Relaxed crystal structures

BiTeI (Pnma), relaxed in r2SCAN+rVV10:
{"group": "Pnma", "cell": {"a": 9.112, "b": 4.356, "c": 11.203}, "sites": [["Bi", "4c", 0.1215, 0.25, 0.1349], ["Te", "4c", 0.8186, 0.25, 0.048], ["I", "4c", 0.5221, 0.25, 0.8208]]}

SbTeCl (Pnma), relaxed in r2SCAN+rVV10:
{"group": "Pnma", "cell": {"a": 7.296, "b": 4.12, "c": 11.942}, "sites": [["Sb", "4c", 0.1216, 0.25, 0.1326], ["Te", "4c", 0.7663, 0.25, 0.0311], ["Cl", "4c", 0.5446, 0.25, 0.7661]]}

BiTeCl (Pnma), relaxed in r2SCAN+rVV10:
{"group": "Pnma", "cell": {"a": 7.124, "b": 4.178, "c": 12.366}, "sites": [["Bi", "4c", 0.1336, 0.25, 0.1305], ["Te", "4c", 0.7537, 0.25, 0.0329], ["Cl", "4c", 0.5475, 0.25, 0.7643]]}

AsTeI (Pnma), relaxed in r2SCAN+rVV10:
{"group": "Pnma", "cell": {"a": 8.909, "b": 4.057, "c": 10.558}, "sites": [["As", "4c", 0.1028, 0.25, 0.1303], ["Te", "4c", 0.8252, 0.25, 0.0397], ["I", "4c", 0.528, 0.25, 0.8223]]}
